Relaxed point defects in CdNaIn3P6S18 (R3)

Each is one defect in a periodic cell, named by the atoms that it adds and removes. Nearby atoms may have rearranged, and its site needn't be the most stable one. Unless it was free, the lattice is the bulk crystal's, which may come from another functional.

One S vacancy (Cd2In6Na2P12S35, charge -3, atomic moments summing to 0.7 μB), loosely relaxed in r2SCAN+rVV10:
57
Lattice="-5.3336 -9.238 0 -10.6671 0 0 0 -6.1587 -13.3133" pbc="T T T"
In -12.318 -15.25 -13.233
In -12.358 -9.472 -13.176
In -6.903 -12.064 -12.797
P -8.966 -9.215 -12.253
P -14.27 -12.225 -12.099
P -3.525 -6.307 -12.09
S -14.186 -14.284 -11.696
S -12.339 -11.516 -11.689
S -9.252 -11.096 -11.71
S -7.271 -8.263 -11.66
S -3.542 -8.313 -11.652
S -10.615 -8.134 -11.709
S -1.847 -5.375 -11.466
S -5.175 -5.337 -11.47
S -10.477 -3.986 -8.525
S -14.139 -10.383 -8.388
S -7.307 -10.17 -8.44
S -1.98 -7.217 -8.354
S -3.488 -4.282 -8.369
S -7.155 -4.155 -8.385
S -10.705 -10.106 -8.345
S -8.945 -7.267 -8.348
S -5.298 -7.219 -8.305
P -14.153 -12.32 -7.863
P -8.932 -9.231 -7.81
P -3.636 -6.216 -7.764
Cd -10.575 -12.343 -6.8
In -7.12 -6.336 -6.7
Na -10.774 -6.055 -6.687
In -6.927 -12.159 -6.632
In -12.62 -9.2 -6.615
P -8.979 -9.217 -5.566
P -8.815 -3.1 -5.612
P -3.595 -6.216 -5.522
S -12.421 -11.368 -5.086
S -8.794 -5.049 -5.059
S -8.918 -11.161 -4.978
S -10.687 -8.281 -5
S -7.29 -8.296 -4.981
S -3.707 -8.177 -5.021
S -5.34 -5.266 -5.028
S -15.682 -11.278 -4.938
S -2.005 -5.209 -4.886
S -7.354 -4.014 -1.852
S -5.156 -7.039 -1.791
S -10.661 -3.834 -1.75
S -8.764 -1 -1.652
S -12.428 -7.119 -1.596
S -3.419 -4.239 -1.632
S -1.928 -1.054 -1.608
S -5.217 -0.841 -1.606
S -8.703 -7.223 -1.398
P -8.915 -2.999 -1.183
P -8.836 -9.148 -0.996
P -3.465 -6.197 -1.04
Cd -5.363 -9.094 -0.162
Na -5.412 -3.173 -0.1

One interstitial Na atom (Cd2In6Na3P12S36, charge +1), relaxed in r2SCAN+rVV10:
59
Lattice="-5.3336 -9.238 0 -10.6671 0 0 0 -6.1587 -13.3133" pbc="T T T"
P -14.228 -12.321 -12.248
P -8.888 -9.237 -12.241
P -3.547 -6.172 -12.247
S -7.221 -14.358 -11.694
S -14.137 -14.304 -11.718
S -5.333 -11.492 -11.692
S -8.887 -11.162 -11.673
S -10.635 -8.328 -11.693
S -7.279 -8.131 -11.685
S -3.39 -8.136 -11.711
S -10.539 -14.471 -11.63
S -12.575 -11.366 -11.647
Na -5.336 -9.23 -9.872
S -14.051 -10.374 -8.276
S -7.324 -10.362 -8.299
S -10.704 -10.078 -8.271
S -8.767 -7.333 -8.325
S -1.978 -7.205 -8.344
S -5.326 -6.942 -8.286
S -7.264 -4.192 -8.294
S -3.386 -4.159 -8.264
S -10.607 -3.92 -8.313
P -14.199 -12.31 -7.73
P -8.904 -9.259 -7.732
P -3.565 -6.127 -7.731
Cd -10.673 -12.321 -6.775
Na -10.672 -6.161 -6.703
In -12.56 -9.154 -6.501
In -7.117 -6.314 -6.498
In -1.637 -3.006 -6.49
P -8.901 -9.248 -5.502
P -3.552 -6.145 -5.501
P -8.867 -3.099 -5.5
S -12.499 -11.336 -4.961
S -8.882 -11.232 -4.972
S -3.657 -8.084 -4.965
S -5.269 -5.183 -4.955
S -15.821 -11.313 -4.91
S -7.185 -8.366 -4.932
S -10.599 -8.317 -4.916
S -1.887 -5.151 -4.918
S -8.833 -5.05 -4.94
S -12.562 -7.128 -1.752
S -7.257 -4.063 -1.76
S -8.924 -7.284 -1.718
S -5.33 -7.071 -1.697
S -3.527 -4.232 -1.738
S -10.569 -4.033 -1.73
S -8.807 -1.079 -1.684
S -1.892 -1.043 -1.723
S -5.242 -0.924 -1.738
P -8.877 -9.219 -1.165
P -3.56 -6.177 -1.167
P -8.907 -3.062 -1.159
Cd -5.347 -9.244 -0.052
In -12.295 -9.082 -0.084
In -7.304 -6.112 -0.098
In -12.39 -3.275 -0.086
Na -5.347 -3.08 -0.051

One interstitial Cd atom (Cd3In6Na2P12S36, charge +2), loosely relaxed in r2SCAN+rVV10:
59
Lattice="-5.3336 -9.238 0 -10.6671 0 0 0 -6.1587 -13.3133" pbc="T T T"
Na -5.431 -9.268 -13.29
P -14.302 -12.323 -12.207
P -8.893 -9.243 -12.218
P -3.545 -6.138 -12.21
S -12.521 -11.378 -11.76
S -3.46 -8.172 -11.802
S -14.156 -14.295 -11.656
S -8.939 -11.17 -11.653
S -10.695 -8.335 -11.74
S -10.541 -14.481 -11.571
S -7.203 -14.384 -11.63
S -5.323 -11.445 -11.578
S -7.318 -8.149 -11.608
Cd -12.735 -9.46 -9.96
S -7.293 -10.386 -8.391
S -8.855 -7.42 -8.358
S -5.288 -7.203 -8.358
S -7.239 -4.182 -8.384
S -10.587 -4.084 -8.357
S -12.593 -7.292 -8.27
S -3.458 -4.293 -8.315
S -10.725 -10.235 -8.211
S -14.313 -10.393 -8.103
P -8.879 -9.352 -7.769
P -3.632 -6.257 -7.76
P -14.216 -12.431 -7.745
Cd -5.35 -3.252 -6.677
In -7.092 -6.469 -6.62
Na -10.651 -6.261 -6.611
In -1.65 -3.076 -6.625
In -12.572 -9.287 -6.351
P -8.902 -9.36 -5.53
P -3.564 -6.246 -5.518
P -8.877 -3.243 -5.511
S -8.853 -11.348 -5.016
S -7.194 -8.466 -4.974
S -5.316 -5.337 -4.984
S -8.763 -5.19 -4.97
S -1.927 -5.21 -4.962
S -15.849 -11.477 -4.944
S -12.524 -11.467 -4.928
S -10.586 -8.44 -4.886
S -3.665 -8.164 -4.91
S -10.553 -4.066 -1.768
S -8.95 -7.255 -1.665
S -12.576 -7.122 -1.686
S -5.363 -7.06 -1.659
S -3.611 -4.246 -1.746
S -7.276 -4.064 -1.732
S -8.835 -1.076 -1.656
S -1.908 -0.982 -1.736
S -5.26 -0.924 -1.678
P -8.906 -9.189 -1.134
P -3.585 -6.182 -1.132
P -8.928 -3.064 -1.143
In -12.418 -3.221 -0.285
Cd -5.35 -9.201 -0.048
In -12.33 -9.12 -0.014
In -7.305 -6.095 -0.037

One interstitial Cd atom (Cd3In6Na2P12S36, charge -2), loosely relaxed in r2SCAN+rVV10:
59
Lattice="-5.3336 -9.238 0 -10.6671 0 0 0 -6.1587 -13.3133" pbc="T T T"
Na -5.313 -9.215 -13.266
P -14.234 -12.322 -12.198
P -8.866 -9.216 -12.212
P -3.51 -6.18 -12.203
S -7.174 -14.365 -11.663
S -14.12 -14.304 -11.664
S -5.31 -11.448 -11.659
S -8.928 -11.158 -11.676
S -10.607 -8.309 -11.652
S -10.482 -14.441 -11.601
S -12.578 -11.364 -11.603
S -7.241 -8.177 -11.635
S -3.391 -8.117 -11.635
S -10.267 -4.074 -8.704
S -12.372 -12.941 -8.509
S -7.333 -10.298 -8.454
S -9.051 -7.428 -8.537
S -5.259 -7.136 -8.37
S -14.261 -10.259 -8.288
S -10.667 -10.321 -8.306
S -12.543 -7.16 -8.286
S -3.563 -4.312 -8.338
P -8.965 -9.28 -7.862
P -14.151 -12.275 -7.848
P -3.584 -6.219 -7.702
Cd -5.565 -9.226 -6.769
Na -10.589 -6.024 -6.676
In -7.369 -6.008 -6.715
In -12.452 -9.222 -6.648
Cd -5.253 -3.266 -6.562
In -1.532 -3.254 -6.529
P -8.954 -9.302 -5.599
P -8.934 -2.99 -5.477
P -3.531 -6.229 -5.434
S -12.457 -11.337 -5.031
S -10.616 -8.281 -5.026
S -7.319 -8.32 -4.961
S -3.652 -8.233 -5.023
S -8.916 -11.216 -4.939
S -15.703 -10.99 -4.808
S -5.202 -5.301 -4.816
S -12.525 -5.451 -4.734
S -9.121 -4.768 -4.628
S -8.884 -7.262 -1.668
S -12.571 -7.165 -1.732
S -5.316 -7.092 -1.651
S -3.54 -4.249 -1.682
S -10.587 -3.975 -1.721
S -7.227 -4.049 -1.7
S -8.766 -1.084 -1.656
S -1.878 -1.02 -1.702
S -5.214 -0.904 -1.697
P -8.849 -9.2 -1.125
P -3.545 -6.193 -1.127
P -8.897 -3.056 -1.134
In -12.28 -9.101 0.001
In -7.248 -6.092 -0.02
In -12.398 -3.257 -0.016
Cd -10.64 -0.025 -0.029

One interstitial Cd atom (Cd3In6Na2P12S36, charge -4), loosely relaxed in r2SCAN+rVV10:
59
Lattice="-5.3336 -9.238 0 -10.6671 0 0 0 -6.1587 -13.3133" pbc="T T T"
In -7.312 -12.127 -13.241
In -12.393 -9.417 -13.142
P -14.004 -12.331 -12.232
P -9.02 -9.097 -12.235
P -3.575 -6.345 -12.234
S -12.165 -11.623 -11.805
S -14.137 -14.313 -11.741
S -3.617 -8.329 -11.716
S -7.268 -8.224 -11.696
S -10.659 -7.991 -11.699
S -7.29 -14.569 -11.592
S -9.363 -10.907 -11.576
S -5.228 -5.385 -11.592
S -4.778 -11.218 -11.485
Cd -7.085 -12.001 -10.014
S -10.191 -4.212 -8.588
S -3.391 -4.363 -8.386
S -14.134 -10.438 -8.286
S -10.644 -10.112 -8.29
S -7.208 -9.826 -8.252
S -5.351 -7.344 -8.265
S -2.039 -7.32 -8.27
S -9.124 -7.154 -8.254
S -6.969 -4.11 -8.331
P -14.047 -12.394 -7.806
P -8.963 -9.11 -7.718
P -3.703 -6.295 -7.699
Cd -10.361 -12.357 -6.779
In -7.152 -6.322 -6.746
Na -10.922 -5.985 -6.586
In -6.786 -12.125 -6.527
In -12.641 -9.256 -6.496
P -9.035 -9.163 -5.482
P -3.65 -6.303 -5.46
P -8.734 -3.117 -5.527
S -12.271 -11.45 -5.097
S -5.39 -5.321 -5.019
S -8.794 -5.08 -5.037
S -8.926 -11.096 -4.893
S -3.787 -8.267 -4.941
S -10.759 -8.238 -4.914
S -7.355 -8.214 -4.921
S -2.112 -5.274 -4.774
S -15.454 -11.24 -4.698
S -7.418 -3.821 -1.987
S -5.17 -7.011 -1.801
S -8.949 -7.382 -1.699
S -12.417 -7.188 -1.747
S -3.383 -4.257 -1.658
S -10.694 -3.854 -1.685
S -5.285 -1.051 -1.705
S -1.958 -1.099 -1.686
S -8.902 -0.92 -1.633
P -3.417 -6.224 -1.161
P -8.982 -2.926 -1.183
P -8.938 -9.268 -1.148
Cd -5.477 -9.027 -0.159
In -12.318 -9.178 -0.062
Na -5.46 -3.301 -0.146

One interstitial Cd atom (Cd3In6Na2P12S36, charge +1, atomic moments summing to 0.5 μB), relaxed in r2SCAN+rVV10:
59
Lattice="-5.3336 -9.238 0 -10.6671 0 0 0 -6.1587 -13.3133" pbc="T T T"
Na -5.405 -9.256 -13.297
P -14.299 -12.348 -12.261
P -8.9 -9.224 -12.234
P -3.563 -6.147 -12.247
S -12.513 -11.452 -11.827
S -3.473 -8.149 -11.756
S -7.221 -14.379 -11.676
S -14.183 -14.317 -11.701
S -8.949 -11.154 -11.667
S -10.681 -8.318 -11.731
S -10.549 -14.457 -11.613
S -5.311 -11.455 -11.613
S -7.308 -8.149 -11.631
Cd -12.66 -9.538 -9.961
S -7.245 -4.164 -8.355
S -7.255 -10.363 -8.346
S -8.877 -7.435 -8.321
S -12.591 -7.266 -8.272
S -5.269 -7.173 -8.347
S -3.452 -4.273 -8.283
S -10.591 -4.089 -8.317
S -10.682 -10.275 -8.215
S -14.351 -10.404 -8.089
P -14.226 -12.416 -7.711
P -8.868 -9.365 -7.727
P -3.605 -6.239 -7.734
In -7.084 -6.464 -6.613
Na -10.664 -6.257 -6.577
Cd -5.339 -3.241 -6.641
In -1.648 -3.068 -6.595
In -12.581 -9.278 -6.402
P -8.88 -9.349 -5.497
P -3.568 -6.231 -5.501
P -8.877 -3.246 -5.48
S -8.826 -11.333 -4.967
S -15.848 -11.482 -4.904
S -12.524 -11.455 -4.924
S -10.59 -8.447 -4.889
S -7.185 -8.442 -4.928
S -3.657 -8.156 -4.911
S -5.318 -5.319 -4.948
S -8.766 -5.187 -4.935
S -1.93 -5.198 -4.929
S -3.614 -4.255 -1.761
S -1.924 -0.994 -1.752
S -12.609 -7.154 -1.74
S -8.958 -7.248 -1.71
S -5.39 -7.074 -1.705
S -10.569 -4.061 -1.743
S -7.264 -4.063 -1.745
S -8.823 -1.09 -1.692
S -5.265 -0.924 -1.705
P -8.914 -9.178 -1.163
P -3.609 -6.2 -1.173
P -8.922 -3.07 -1.154
In -12.45 -3.219 -0.241
Cd -5.361 -9.22 -0.097
In -7.315 -6.094 -0.05
In -12.333 -9.124 -0.036

One interstitial Cd atom (Cd3In6Na2P12S36, charge -1, atomic moments summing to 0.7 μB), loosely relaxed in r2SCAN+rVV10:
59
Lattice="-5.3336 -9.238 0 -10.6671 0 0 0 -6.1587 -13.3133" pbc="T T T"
In -12.281 -15.277 -13.297
Na -5.292 -9.23 -13.264
P -14.232 -12.335 -12.206
P -8.842 -9.214 -12.211
P -3.514 -6.174 -12.192
S -7.179 -14.356 -11.659
S -14.139 -14.324 -11.691
S -5.305 -11.462 -11.657
S -8.903 -11.154 -11.672
S -10.58 -8.305 -11.65
S -10.498 -14.431 -11.607
S -12.566 -11.406 -11.599
S -7.217 -8.167 -11.624
S -3.39 -8.108 -11.621
S -10.267 -4.067 -8.688
S -7.362 -10.211 -8.471
S -9.042 -7.293 -8.393
S -5.312 -7.187 -8.36
S -3.614 -4.326 -8.396
S -14.184 -10.296 -8.31
S -10.681 -10.207 -8.314
S -1.943 -7.186 -8.305
S -7.044 -3.903 -8.34
P -14.151 -12.295 -7.832
P -8.971 -9.215 -7.815
P -3.632 -6.219 -7.734
Cd -5.524 -9.358 -6.753
In -7.254 -6.116 -6.729
Na -10.743 -5.988 -6.67
In -12.463 -9.184 -6.592
Cd -5.175 -3.151 -6.587
In -1.594 -3.23 -6.577
P -8.975 -9.24 -5.561
P -3.607 -6.234 -5.471
P -8.854 -3.001 -5.527
S -12.418 -11.318 -5.027
S -7.3 -8.256 -4.988
S -10.633 -8.22 -4.982
S -3.713 -8.239 -5.028
S -8.906 -11.139 -4.9
S -5.315 -5.294 -4.914
S -8.907 -4.904 -4.893
S -15.665 -11.129 -4.759
S -1.985 -5.422 -4.721
S -8.896 -7.251 -1.659
S -12.556 -7.18 -1.704
S -5.314 -7.086 -1.664
S -3.516 -4.261 -1.688
S -10.549 -3.977 -1.726
S -7.21 -4.046 -1.713
S -1.891 -1.017 -1.695
S -5.222 -0.903 -1.683
S -8.748 -1.071 -1.645
P -8.858 -9.19 -1.115
P -3.537 -6.2 -1.126
P -8.874 -3.051 -1.133
In -7.242 -6.091 -0.03
In -12.385 -3.267 -0.001
Cd -10.66 -0.024 -0.047

One interstitial Cd atom (Cd3In6Na2P12S36, charge -3, atomic moments summing to 0.5 μB), relaxed in r2SCAN+rVV10:
59
Lattice="-5.3336 -9.238 0 -10.6671 0 0 0 -6.1587 -13.3133" pbc="T T T"
In -12.422 -9.397 -13.143
P -14.04 -12.32 -12.193
P -8.98 -9.12 -12.179
P -3.581 -6.299 -12.214
S -12.218 -11.573 -11.751
S -14.157 -14.295 -11.689
S -3.627 -8.278 -11.697
S -10.653 -8.052 -11.67
S -7.25 -14.582 -11.58
S -10.546 -14.544 -11.587
S -7.256 -8.201 -11.645
S -9.244 -10.951 -11.472
S -4.814 -11.181 -11.446
Cd -7.042 -12.054 -10.08
S -10.269 -4.16 -8.637
S -3.472 -4.334 -8.356
S -14.161 -10.406 -8.295
S -10.666 -10.13 -8.326
S -7.217 -9.978 -8.305
S -5.315 -7.264 -8.334
S -1.994 -7.267 -8.328
S -9.047 -7.211 -8.312
S -7.047 -4.111 -8.332
P -14.108 -12.359 -7.815
P -8.956 -9.172 -7.777
P -3.659 -6.273 -7.743
In -7.139 -6.322 -6.749
Cd -5.114 -3.123 -6.74
Na -10.869 -5.978 -6.638
In -12.615 -9.239 -6.546
In -6.784 -12.163 -6.38
P -9.01 -9.188 -5.534
P -3.637 -6.305 -5.492
P -8.762 -3.11 -5.52
S -12.303 -11.428 -5.103
S -7.31 -8.261 -4.992
S -3.806 -8.278 -5.042
S -10.72 -8.233 -4.988
S -5.371 -5.323 -5.033
S -8.794 -5.082 -5.047
S -8.954 -11.104 -4.891
S -2.078 -5.358 -4.754
S -15.45 -11.243 -4.624
S -7.413 -3.817 -1.986
S -8.97 -7.387 -1.756
S -5.14 -7.044 -1.829
S -12.42 -7.155 -1.687
S -1.959 -1.093 -1.66
S -5.298 -1.03 -1.668
S -3.419 -4.242 -1.645
S -10.681 -3.885 -1.629
S -8.89 -0.941 -1.583
P -8.944 -9.253 -1.141
P -3.437 -6.205 -1.134
P -8.972 -2.951 -1.137
Cd -5.456 -9.053 -0.151
In -7.292 -5.993 -0.073
Na -5.481 -3.266 -0.115
In -12.326 -9.147 -0.017

One interstitial In atom (Cd2In7Na2P12S36, charge +1), relaxed in r2SCAN+rVV10:
59
Lattice="-5.3336 -9.238 0 -10.6671 0 0 0 -6.1587 -13.3133" pbc="T T T"
P -14.226 -12.332 -12.331
P -8.904 -9.204 -12.318
P -3.53 -6.148 -12.332
S -14.089 -14.307 -11.799
S -7.224 -14.306 -11.78
S -5.352 -11.555 -11.788
S -10.666 -8.341 -11.755
S -3.33 -8.1 -11.803
S -7.335 -8.039 -11.796
S -10.54 -14.476 -11.72
S -12.608 -11.329 -11.711
S -8.835 -11.122 -11.725
In -5.371 -9.244 -9.865
S -8.716 -7.365 -8.3
S -2.003 -7.233 -8.308
S -7.269 -4.23 -8.257
S -10.61 -3.898 -8.272
S -7.377 -10.452 -8.227
S -13.986 -10.4 -8.205
S -10.724 -10.06 -8.244
S -5.342 -6.889 -8.223
S -3.351 -4.157 -8.205
P -14.185 -12.331 -7.679
P -8.917 -9.28 -7.688
P -3.559 -6.122 -7.677
Cd -10.674 -12.325 -6.79
Na -10.661 -6.172 -6.731
In -12.544 -9.156 -6.418
In -7.124 -6.309 -6.416
In -1.642 -3.048 -6.383
P -8.906 -9.262 -5.46
P -3.554 -6.152 -5.452
P -8.857 -3.114 -5.454
S -12.476 -11.368 -4.921
S -15.804 -11.311 -4.874
S -8.917 -11.24 -4.921
S -7.172 -8.395 -4.912
S -10.587 -8.291 -4.884
S -3.682 -8.095 -4.938
S -5.255 -5.166 -4.906
S -1.86 -5.197 -4.869
S -8.862 -5.068 -4.897
S -8.946 -7.275 -1.805
S -12.54 -7.08 -1.85
S -5.314 -7.08 -1.779
S -3.56 -4.214 -1.791
S -10.554 -4.069 -1.791
S -7.24 -4.027 -1.814
S -8.841 -1.071 -1.769
S -1.869 -1.02 -1.792
S -5.225 -0.942 -1.8
P -8.866 -9.211 -1.246
P -3.559 -6.17 -1.246
P -8.914 -3.05 -1.233
In -12.291 -9.047 -0.219
In -7.316 -6.101 -0.209
In -12.386 -3.273 -0.189
Cd -5.336 -9.231 -0.064
Na -5.347 -3.073 -0.038

One interstitial In atom (Cd2In7Na2P12S36, charge +3), loosely relaxed in r2SCAN+rVV10:
59
Lattice="-5.3336 -9.238 0 -10.6671 0 0 0 -6.1587 -13.3133" pbc="T T T"
In -12.338 -15.296 -13.309
In -7.322 -12.271 -13.308
Na -5.451 -9.287 -13.244
P -14.327 -12.34 -12.17
P -8.896 -9.288 -12.161
P -3.55 -6.163 -12.164
S -12.517 -11.382 -11.723
S -10.726 -8.368 -11.698
S -3.457 -8.224 -11.74
S -7.2 -14.424 -11.596
S -14.171 -14.313 -11.634
S -8.956 -11.209 -11.587
S -7.341 -8.17 -11.561
S -10.55 -14.518 -11.532
S -5.329 -11.457 -11.524
In -12.596 -9.436 -9.981
S -7.28 -10.359 -8.41
S -8.851 -7.383 -8.396
S -5.287 -7.184 -8.397
S -7.227 -4.157 -8.445
S -10.591 -4.032 -8.379
S -10.726 -10.211 -8.253
S -12.577 -7.289 -8.309
S -3.438 -4.279 -8.348
S -14.254 -10.346 -8.203
P -14.194 -12.411 -7.802
P -8.856 -9.311 -7.807
P -3.634 -6.24 -7.8
Cd -5.343 -3.271 -6.721
In -6.976 -12.284 -6.616
In -7.081 -6.475 -6.634
Na -10.646 -6.23 -6.644
In -12.573 -9.259 -6.327
P -8.905 -9.341 -5.563
P -8.862 -3.208 -5.559
P -3.554 -6.236 -5.549
S -8.868 -11.331 -5.051
S -12.496 -11.455 -4.976
S -15.819 -11.43 -4.973
S -7.198 -8.46 -4.987
S -5.31 -5.328 -5.021
S -8.754 -5.155 -5.023
S -1.92 -5.204 -4.984
S -10.578 -8.407 -4.914
S -3.69 -8.152 -4.938
S -12.592 -7.132 -1.656
S -3.649 -4.26 -1.725
S -10.557 -4.103 -1.736
S -7.291 -4.08 -1.686
S -1.916 -1.001 -1.718
S -8.965 -7.287 -1.611
S -5.385 -7.055 -1.636
S -8.852 -1.103 -1.61
S -5.268 -0.958 -1.645
P -8.918 -9.223 -1.096
P -3.601 -6.192 -1.101
P -8.945 -3.092 -1.095
In -12.446 -3.235 -0.326
Cd -5.364 -9.187 -0.066

One interstitial In atom (Cd2In7Na2P12S36, charge -1), relaxed in r2SCAN+rVV10:
59
Lattice="-5.3336 -9.238 0 -10.6671 0 0 0 -6.1587 -13.3133" pbc="T T T"
Na -5.412 -9.237 -13.303
In -7.259 -11.971 -13.242
In -12.415 -9.105 -13.132
P -3.523 -6.074 -12.263
P -14.1 -12.12 -12.152
P -8.9 -8.853 -12.062
S -14.053 -14.1 -11.677
S -12.309 -11.253 -11.653
S -3.569 -8.033 -11.676
S -10.562 -14.455 -11.57
S -7.242 -14.349 -11.552
S -7.188 -7.864 -11.646
S -10.625 -7.837 -11.626
S -5.055 -11.237 -11.466
S -8.933 -10.55 -11.102
S -12.467 -7.386 -8.362
S -14.097 -10.599 -8.288
S -7.096 -10.504 -8.309
S -10.569 -10.392 -8.271
S -8.735 -7.59 -8.347
S -5.124 -7.327 -8.349
S -7.108 -4.375 -8.349
S -3.328 -4.405 -8.289
S -10.451 -4.237 -8.322
P -14.075 -12.537 -7.765
P -8.769 -9.534 -7.77
P -3.448 -6.386 -7.768
In -6.954 -6.591 -6.678
Cd -5.211 -3.336 -6.687
In -12.468 -9.416 -6.64
Na -10.539 -6.406 -6.602
In -1.507 -3.204 -6.609
P -8.774 -9.496 -5.547
P -3.413 -6.378 -5.535
P -8.72 -3.356 -5.536
S -12.396 -11.525 -5.008
S -8.699 -11.471 -4.983
S -10.503 -8.623 -4.973
S -7.048 -8.599 -5.042
S -14.103 -8.305 -4.956
S -5.168 -5.473 -5.008
S -8.598 -5.306 -4.984
S -1.798 -5.315 -4.946
S -10.363 -2.383 -4.93
S -8.712 -7.446 -2.208
S -7.334 -3.603 -1.881
S -5.16 -6.813 -1.699
S -5.247 -0.926 -1.678
S -12.387 -6.95 -1.645
S -3.377 -4.05 -1.643
S -10.648 -3.612 -1.626
S -1.864 -1.007 -1.635
S -8.916 -0.75 -1.615
P -8.866 -9.148 -1.26
P -3.434 -5.983 -1.078
P -8.903 -2.736 -1.058
In -12.322 -9.036 -0.087
Cd -5.416 -8.85 -0.045
In -10.16 -5.976 -0.037

One interstitial In atom (Cd2In7Na2P12S36, charge -3), loosely relaxed in r2SCAN+rVV10:
59
Lattice="-5.3336 -9.238 0 -10.6671 0 0 0 -6.1587 -13.3133" pbc="T T T"
In -7.267 -12.163 -13.306
In -12.378 -9.419 -13.156
P -13.992 -12.34 -12.26
P -8.986 -9.086 -12.266
P -3.546 -6.332 -12.259
S -12.144 -11.641 -11.851
S -14.167 -14.31 -11.765
S -3.605 -8.313 -11.753
S -10.626 -7.979 -11.763
S -7.24 -8.215 -11.711
S -1.856 -5.444 -11.651
S -10.502 -14.578 -11.604
S -9.344 -10.896 -11.598
S -4.694 -11.143 -11.505
In -7.046 -12.083 -10.096
S -10.171 -4.235 -8.615
S -14.168 -10.417 -8.295
S -10.657 -10.148 -8.294
S -7.221 -9.865 -8.254
S -5.356 -7.326 -8.301
S -2.033 -7.289 -8.306
S -9.125 -7.182 -8.287
S -3.563 -4.392 -8.335
S -6.987 -4.079 -8.306
P -14.068 -12.367 -7.81
P -8.984 -9.139 -7.737
P -3.713 -6.31 -7.722
In -7.177 -6.311 -6.77
Na -10.915 -5.987 -6.6
Cd -5.114 -3.111 -6.644
In -6.827 -12.165 -6.497
In -12.647 -9.243 -6.527
P -9.036 -9.168 -5.501
P -3.675 -6.302 -5.478
P -8.788 -3.108 -5.531
S -12.355 -11.406 -5.053
S -3.823 -8.27 -5.006
S -7.365 -8.204 -4.952
S -5.416 -5.331 -5.023
S -8.815 -5.071 -5.044
S -8.915 -11.095 -4.883
S -10.765 -8.249 -4.948
S -2.126 -5.315 -4.772
S -15.537 -11.246 -4.724
S -7.411 -3.911 -1.977
S -12.437 -7.2 -1.769
S -5.17 -6.979 -1.847
S -8.93 -7.351 -1.723
S -3.36 -4.237 -1.689
S -10.69 -3.839 -1.711
S -1.962 -1.096 -1.746
S -8.8 -0.956 -1.698
S -5.278 -0.998 -1.719
P -8.916 -9.243 -1.177
P -3.415 -6.2 -1.189
P -8.959 -2.95 -1.207
Cd -5.426 -9.083 -0.342
Na -5.442 -3.267 -0.197
In -12.298 -9.15 -0.041

One interstitial In atom (Cd2In7Na2P12S36, charge +2, atomic moments summing to 0.7 μB), relaxed in r2SCAN+rVV10:
59
Lattice="-5.3336 -9.238 0 -10.6671 0 0 0 -6.1587 -13.3133" pbc="T T T"
P -14.202 -12.31 -12.236
P -8.896 -9.24 -12.221
P -3.555 -6.147 -12.239
S -14.122 -14.293 -11.708
S -7.223 -14.338 -11.694
S -5.322 -11.483 -11.664
S -8.883 -11.168 -11.667
S -10.638 -8.322 -11.674
S -7.283 -8.118 -11.652
S -3.391 -8.121 -11.687
S -10.552 -14.451 -11.636
S -12.548 -11.352 -11.647
In -5.35 -9.248 -9.802
S -7.367 -10.427 -8.366
S -8.729 -7.326 -8.373
S -1.979 -7.248 -8.387
S -10.636 -3.901 -8.357
S -13.977 -10.391 -8.349
S -10.706 -10.068 -8.32
S -5.349 -6.906 -8.342
S -7.276 -4.215 -8.339
S -3.363 -4.177 -8.301
P -14.208 -12.336 -7.776
P -8.913 -9.244 -7.78
P -3.54 -6.142 -7.77
Cd -10.671 -12.332 -6.849
Na -10.668 -6.17 -6.773
In -12.528 -9.137 -6.479
In -7.148 -6.308 -6.474
In -1.633 -3.062 -6.46
P -8.882 -9.263 -5.545
P -3.566 -6.17 -5.537
P -8.866 -3.091 -5.54
S -12.483 -11.347 -5.012
S -8.891 -11.247 -5.02
S -7.157 -8.398 -4.979
S -3.689 -8.107 -5.007
S -5.27 -5.184 -4.996
S -8.869 -5.039 -4.963
S -15.811 -11.293 -4.95
S -10.561 -8.307 -4.944
S -1.885 -5.205 -4.939
S -12.57 -7.085 -1.78
S -7.248 -4.052 -1.753
S -8.941 -7.292 -1.741
S -5.335 -7.051 -1.68
S -3.535 -4.207 -1.732
S -10.545 -4.031 -1.737
S -8.804 -1.065 -1.661
S -1.889 -1.042 -1.7
S -5.249 -0.922 -1.733
P -8.883 -9.22 -1.163
P -3.567 -6.15 -1.16
P -8.894 -3.052 -1.146
In -12.289 -9.02 -0.121
In -7.34 -6.114 -0.126
In -12.366 -3.285 -0.106
Cd -5.341 -9.229 -0.032
Na -5.349 -3.07 -0.04

One interstitial In atom (Cd2In7Na2P12S36, charge -2, atomic moments summing to 0.7 μB), relaxed in r2SCAN+rVV10:
59
Lattice="-5.3336 -9.238 0 -10.6671 0 0 0 -6.1587 -13.3133" pbc="T T T"
In -12.396 -9.411 -13.183
P -9.001 -9.085 -12.296
P -3.566 -6.327 -12.262
P -14.019 -12.323 -12.246
S -12.174 -11.622 -11.839
S -3.62 -8.305 -11.759
S -10.638 -7.99 -11.768
S -14.196 -14.294 -11.746
S -9.37 -10.922 -11.709
S -7.265 -8.213 -11.712
S -1.866 -5.462 -11.652
S -10.516 -14.557 -11.609
S -4.707 -11.123 -11.462
In -7.124 -12.081 -10.323
S -10.404 -4.085 -8.363
S -14.124 -10.407 -8.3
S -10.621 -10.16 -8.29
S -8.998 -7.252 -8.288
S -5.306 -7.265 -8.284
S -1.981 -7.234 -8.319
S -3.521 -4.313 -8.285
S -7.09 -4.14 -8.326
S -7.168 -10 -8.191
P -14.094 -12.344 -7.767
P -8.925 -9.195 -7.704
P -3.655 -6.265 -7.716
In -7.123 -6.348 -6.691
In -12.607 -9.219 -6.571
Cd -5.228 -3.113 -6.638
In -6.926 -12.19 -6.509
Na -10.792 -6.122 -6.549
P -8.986 -9.206 -5.471
P -3.604 -6.254 -5.481
P -8.795 -3.119 -5.526
S -12.425 -11.349 -4.999
S -3.707 -8.205 -4.973
S -5.352 -5.303 -4.993
S -8.768 -5.074 -5.006
S -15.687 -11.311 -4.877
S -8.887 -11.16 -4.896
S -10.726 -8.325 -4.911
S -7.309 -8.258 -4.907
S -2.027 -5.224 -4.834
S -7.409 -3.894 -1.987
S -5.152 -7.015 -1.889
S -8.973 -7.352 -1.751
S -12.428 -7.166 -1.74
S -3.397 -4.237 -1.699
S -10.698 -3.827 -1.744
S -1.97 -1.087 -1.746
S -5.289 -1.01 -1.713
S -8.823 -0.944 -1.73
P -8.932 -9.243 -1.181
P -3.432 -6.196 -1.183
P -8.972 -2.935 -1.231
Cd -5.427 -9.08 -0.32
Na -5.462 -3.269 -0.168
In -7.259 -6.017 -0.122
In -12.313 -9.142 -0.045
